Relaxed structures: In0.875Ga0.125As/Al0.5Ga0.5As0.4375Sb0.5625 on In0.375Al0.625As(001)

Each layer is strained to the substrate's lattice, and an alloy is one quasirandom cell.

Bulk Al0.5Ga0.5As0.4375Sb0.5625, strained in its (001) plane (8 Al, 7 As, 8 Ga and 9 Sb atoms), relaxed in r2SCAN+rVV10:
32
Lattice="8.235 0 0 0 8.235 0 0 0 12.0397" pbc="T T T"
Ga 4.125 0 0.744
Ga 4.2 4.113 0.652
Ga 8.119 4.131 0.818
Al 0.006 8.218 0.953
Sb 2.091 4.124 2.228
As 6.109 4.144 2.213
As 2.122 8.209 2.231
As 6.122 8.215 2.228
Al 6.146 2.067 3.545
Ga 2.082 1.947 3.676
Al 6.069 6.179 3.65
Al 2.186 6.287 3.763
Sb 4.152 2.037 5.22
Sb 8.197 2.014 5.197
As 4.164 6.218 5.215
Sb 8.209 6.215 5.208
Ga 4.119 4.215 6.646
Al 0.01 4.111 6.764
Al 4.221 8.141 6.755
Al 8.107 8.232 6.892
Sb 2.12 4.136 8.318
Sb 6.127 4.124 8.302
Sb 2.098 8.223 8.317
As 6.109 8.217 8.316
Ga 6.07 1.957 9.792
Al 6.07 6.283 9.813
Ga 2.179 2.059 9.9
Ga 2.166 6.181 9.924
As 4.159 2.026 11.338
Sb 8.209 2.023 11.336
As 4.155 6.206 11.346
Sb 8.211 6.213 11.333

A superlattice of the two layers (12 Al, 35 As, 15 Ga, 21 In and 13 Sb atoms), relaxed in r2SCAN:
96
Lattice="8.235 0 0 0 8.235 0 0 0 36.8213" pbc="T T T"
In 0.017 4.117 0.744
Ga 4.114 4.191 0.696
In 4.136 8.149 0.731
In 8.216 8.234 0.778
As 2.173 4.132 2.222
As 6.073 4.138 2.196
As 2.071 0 2.318
As 6.163 8.223 2.345
In 2.098 2.086 3.885
In 6.143 2.1 3.852
In 6.166 6.141 3.878
In 2.069 6.159 3.875
As 8.216 2.074 5.447
As 4.141 2.066 5.508
As 4.119 6.173 5.47
As 8.233 6.163 5.454
In 4.143 4.139 7.077
In 8.208 4.125 7.062
In 4.143 8.216 7.072
In 8.205 8.228 7.061
As 2.064 0.006 8.626
As 2.056 4.114 8.604
As 6.177 4.212 8.708
As 6.163 8.138 8.73
In 2.085 2.078 10.204
In 6.155 2.072 10.209
In 2.078 6.161 10.196
Ga 6.158 6.158 10.206
As 8.141 6.173 11.645
As 0.005 2.058 11.744
As 4.209 6.083 11.74
As 4.117 2.156 11.838
Ga 4.141 4.138 13.283
In 8.216 4.142 13.283
In 4.123 8.214 13.281
In 8.225 8.206 13.274
As 2.156 4.141 14.751
As 6.081 4.12 14.793
As 6.178 0.001 14.858
As 2.052 8.22 14.859
In 2.064 2.093 16.401
In 6.171 2.068 16.416
In 2.077 6.148 16.426
In 6.155 6.17 16.41
As 4.121 2.051 18.021
As 8.231 2.068 18.033
As 4.126 6.183 18.037
As 8.223 6.174 18.002
Ga 4.117 0.003 19.41
Ga 4.176 4.112 19.369
Ga 8.162 4.142 19.382
Al 8.233 8.216 19.396
As 6.161 4.144 20.815
As 2.06 8.206 20.806
As 6.174 8.216 20.796
Sb 2.061 4.131 20.894
Al 6.181 2.059 22.135
Al 6.099 6.187 22.239
Ga 2.049 1.924 22.284
Al 2.157 6.313 22.378
Sb 4.155 2.029 23.786
Sb 8.19 2.007 23.83
As 4.17 6.227 23.789
Sb 8.202 6.221 23.84
Ga 4.119 4.214 25.225
Al 4.222 8.143 25.343
Al 0.009 4.111 25.38
Al 8.1 8.231 25.517
Sb 2.125 4.136 26.92
Sb 6.12 4.124 26.904
Sb 2.102 8.22 26.918
As 6.098 8.216 26.919
Ga 6.069 1.953 28.395
Al 6.07 6.285 28.416
Ga 2.176 2.054 28.503
Ga 2.164 6.182 28.531
As 4.16 2.02 29.936
As 4.159 6.21 29.943
Sb 8.205 2.01 29.953
Sb 8.206 6.226 29.952
Ga 4.209 4.112 31.272
Ga 4.125 8.233 31.391
Ga 8.106 4.129 31.461
Al 0.004 8.217 31.644
Sb 2.102 4.131 32.826
As 6.094 4.142 32.857
As 2.148 8.209 32.907
As 6.095 8.208 32.908
Al 6.117 2.075 34.209
Ga 2.119 1.987 34.307
Al 6.03 6.157 34.329
Al 2.225 6.248 34.406
Sb 8.216 2.041 35.761
Sb 8.228 6.191 35.767
Sb 4.142 2.126 35.922
As 4.144 6.096 35.927
